Relaxed structures from a DFT study of RuO3(OH) adsorbed on Ru(10-11)

They can include metastable forms and reference structures, such as a clean host or a free molecule. Learned potentials proposed many of the starting structures, and made any amorphous part.

A slab (HO4Ru57), relaxed in rev-vdW-DF2 with the first 28 atoms held:
62
Lattice="9.7555 0 0 -4.8777 9.4871 0 0 0 22.5" pbc="T T F"
Ru 3.493 0 6
Ru 8.371 1.355 6
Ru 3.493 2.711 6
Ru -1.385 4.066 6
Ru 3.493 5.421 6
Ru -1.385 6.777 6
Ru 3.493 8.132 6
Ru 0.866 0 6.343
Ru 5.743 1.355 6.343
Ru 0.866 2.711 6.343
Ru 5.744 4.066 6.343
Ru 0.866 5.421 6.343
Ru 5.744 6.777 6.343
Ru 0.866 8.132 6.343
Ru 7.241 0 8.058
Ru 2.363 1.355 8.058
Ru 7.241 2.711 8.058
Ru 2.363 4.066 8.058
Ru -2.515 5.421 8.058
Ru 2.363 6.777 8.058
Ru -2.515 8.132 8.058
Ru 4.614 0 8.401
Ru -0.264 1.355 8.401
Ru 4.614 2.711 8.401
Ru -0.264 4.066 8.401
Ru 4.614 5.421 8.401
Ru -0.264 6.777 8.401
Ru 4.614 8.132 8.401
Ru 1.208 0.002 10.142
Ru 6.088 1.368 10.141
Ru 1.253 2.698 10.131
Ru 1.253 5.429 10.141
Ru 6.086 6.78 10.124
Ru 1.231 8.145 10.136
Ru 6.104 4.079 10.159
Ru 3.473 1.358 10.478
Ru -1.4 2.724 10.489
Ru 3.484 4.062 10.474
Ru -1.403 5.426 10.487
Ru 3.49 6.789 10.482
Ru -1.415 8.136 10.483
Ru 3.449 9.479 10.497
Ru 5.003 0.036 12.123
Ru 0.119 1.336 12.12
Ru 5.018 2.72 12.14
Ru 0.146 4.018 12.115
Ru 5.034 5.43 12.14
Ru 0.121 6.848 12.104
Ru 5.054 8.115 12.141
Ru 2.335 0.042 12.412
Ru 7.217 1.355 12.407
Ru 2.371 8.157 12.438
Ru 2.367 2.712 12.475
Ru 7.277 4.016 12.557
Ru 2.339 5.449 12.567
Ru -2.509 6.858 12.672
O 1.336 3.996 13.742
O 1.047 6.576 13.828
Ru -0.602 5.346 14.159
O -1.898 6.694 14.425
O 7.689 3.998 14.62
H 6.961 4.456 15.089

A slab (HO4Ru57), relaxed in rev-vdW-DF2 with the first 28 atoms held:
62
Lattice="9.7555 0 0 -4.8777 9.4871 0 0 0 22.5" pbc="T T F"
Ru 3.493 0 6
Ru 8.371 1.355 6
Ru 3.493 2.711 6
Ru -1.385 4.066 6
Ru 3.493 5.421 6
Ru -1.385 6.777 6
Ru 3.493 8.132 6
Ru 0.866 0 6.343
Ru 5.743 1.355 6.343
Ru 0.866 2.711 6.343
Ru 5.744 4.066 6.343
Ru 0.866 5.421 6.343
Ru 5.744 6.777 6.343
Ru 0.866 8.132 6.343
Ru 7.241 0 8.058
Ru 2.363 1.355 8.058
Ru 7.241 2.711 8.058
Ru 2.363 4.066 8.058
Ru -2.515 5.421 8.058
Ru 2.363 6.777 8.058
Ru -2.515 8.132 8.058
Ru 4.614 0 8.401
Ru -0.264 1.355 8.401
Ru 4.614 2.711 8.401
Ru -0.264 4.066 8.401
Ru 4.614 5.421 8.401
Ru -0.264 6.777 8.401
Ru 4.614 8.132 8.401
Ru 1.2 0.007 10.146
Ru 6.091 1.361 10.149
Ru 6.116 4.087 10.149
Ru 1.228 5.42 10.115
Ru 6.11 6.77 10.143
Ru 1.226 2.719 10.159
Ru 1.239 8.142 10.167
Ru 3.461 1.384 10.496
Ru 8.34 2.702 10.471
Ru 3.464 4.075 10.487
Ru -1.391 5.426 10.471
Ru 3.461 6.767 10.492
Ru -1.419 8.165 10.455
Ru 3.464 9.485 10.479
Ru 5.011 0.03 12.12
Ru 0.123 1.335 12.118
Ru 5.052 2.737 12.149
Ru 0.125 3.989 12.147
Ru 0.098 6.87 12.095
Ru 5.034 8.127 12.143
Ru 5.085 5.43 12.15
Ru 2.331 0.031 12.411
Ru 7.213 1.321 12.42
Ru 2.395 2.669 12.486
Ru 2.41 5.426 12.516
Ru 2.349 8.158 12.547
Ru 7.222 4.051 12.575
Ru -2.537 6.819 12.557
O -0.935 6.833 13.841
O -0.975 4.095 13.855
O 2.142 6.787 14.038
Ru 0.484 5.489 14.125
O 2.082 4.042 14.269
H 2.815 4.23 14.888

A slab (HO4Ru57), relaxed in rev-vdW-DF2 with the first 28 atoms held:
62
Lattice="9.7555 0 0 -4.8777 9.4871 0 0 0 22.5" pbc="T T F"
Ru 3.493 0 6
Ru 8.371 1.355 6
Ru 3.493 2.711 6
Ru -1.385 4.066 6
Ru 3.493 5.421 6
Ru -1.385 6.777 6
Ru 3.493 8.132 6
Ru 0.866 0 6.343
Ru 5.743 1.355 6.343
Ru 0.866 2.711 6.343
Ru 5.744 4.066 6.343
Ru 0.866 5.421 6.343
Ru 5.744 6.777 6.343
Ru 0.866 8.132 6.343
Ru 7.241 0 8.058
Ru 2.363 1.355 8.058
Ru 7.241 2.711 8.058
Ru 2.363 4.066 8.058
Ru -2.515 5.421 8.058
Ru 2.363 6.777 8.058
Ru -2.515 8.132 8.058
Ru 4.614 0 8.401
Ru -0.264 1.355 8.401
Ru 4.614 2.711 8.401
Ru -0.264 4.066 8.401
Ru 4.614 5.421 8.401
Ru -0.264 6.777 8.401
Ru 4.614 8.132 8.401
Ru 6.105 1.363 10.125
Ru 1.242 2.762 10.139
Ru 6.092 4.075 10.147
Ru 1.24 5.436 10.139
Ru 6.115 6.776 10.142
Ru 1.213 8.135 10.146
Ru -3.639 9.45 10.139
Ru 8.341 2.733 10.447
Ru 3.467 1.361 10.468
Ru 3.472 4.085 10.481
Ru -1.4 5.415 10.511
Ru 3.475 6.796 10.506
Ru -1.407 8.123 10.482
Ru 3.462 9.473 10.453
Ru 0.129 1.361 11.998
Ru 4.991 2.741 12.134
Ru 5.046 5.415 12.147
Ru 0.177 6.794 12.15
Ru 0.109 9.466 12.131
Ru 0.099 4.08 12.234
Ru 4.979 8.127 12.238
Ru 2.343 5.393 12.428
Ru -2.536 6.811 12.428
Ru 2.366 0.026 12.475
Ru 7.135 1.363 12.513
Ru 2.37 2.699 12.482
Ru 7.255 4.085 12.562
Ru 2.379 8.123 12.555
O 1.282 1.371 13.736
O -0.981 3.438 13.783
O 3.89 8.765 13.802
Ru 8.956 1.345 14.184
O 7.001 1.369 14.607
H 6.674 0.484 14.882

A slab (HO4Ru57), relaxed in rev-vdW-DF2 with the first 28 atoms held:
62
Lattice="9.7555 0 0 -4.8777 9.4871 0 0 0 22.5" pbc="T T F"
Ru 3.493 0 6
Ru 8.371 1.355 6
Ru 3.493 2.711 6
Ru -1.385 4.066 6
Ru 3.493 5.421 6
Ru -1.385 6.777 6
Ru 3.493 8.132 6
Ru 0.866 0 6.343
Ru 5.743 1.355 6.343
Ru 0.866 2.711 6.343
Ru 5.744 4.066 6.343
Ru 0.866 5.421 6.343
Ru 5.744 6.777 6.343
Ru 0.866 8.132 6.343
Ru 7.241 0 8.058
Ru 2.363 1.355 8.058
Ru 7.241 2.711 8.058
Ru 2.363 4.066 8.058
Ru -2.515 5.421 8.058
Ru 2.363 6.777 8.058
Ru -2.515 8.132 8.058
Ru 4.614 0 8.401
Ru -0.264 1.355 8.401
Ru 4.614 2.711 8.401
Ru -0.264 4.066 8.401
Ru 4.614 5.421 8.401
Ru -0.264 6.777 8.401
Ru 4.614 8.132 8.401
Ru 6.099 1.356 10.124
Ru 1.225 2.727 10.14
Ru 6.081 4.062 10.139
Ru 1.212 5.438 10.145
Ru 6.11 6.79 10.144
Ru 1.22 8.141 10.125
Ru -3.636 9.484 10.142
Ru 3.482 1.361 10.483
Ru 8.344 2.707 10.479
Ru 3.454 4.064 10.491
Ru -1.427 5.436 10.487
Ru 3.469 6.803 10.494
Ru -1.39 8.138 10.486
Ru 3.473 9.485 10.51
Ru 5.075 0.005 12.129
Ru 0.166 1.388 12.119
Ru 5.032 2.698 12.137
Ru 0.114 4.092 12.126
Ru 4.994 5.41 12.109
Ru 0.152 6.795 12.14
Ru 5.04 8.077 12.181
Ru 2.37 2.768 12.439
Ru 7.204 4.101 12.402
Ru 2.329 5.407 12.411
Ru -2.49 6.741 12.433
Ru 2.39 0.07 12.475
Ru 7.278 1.476 12.641
Ru 2.352 8.042 12.658
O 1.09 0.986 13.829
O 5.408 7.851 14.238
Ru 4.094 9.485 14.179
O 7.852 1.504 14.422
O 2.713 8.206 14.49
H 4.922 7.069 14.578
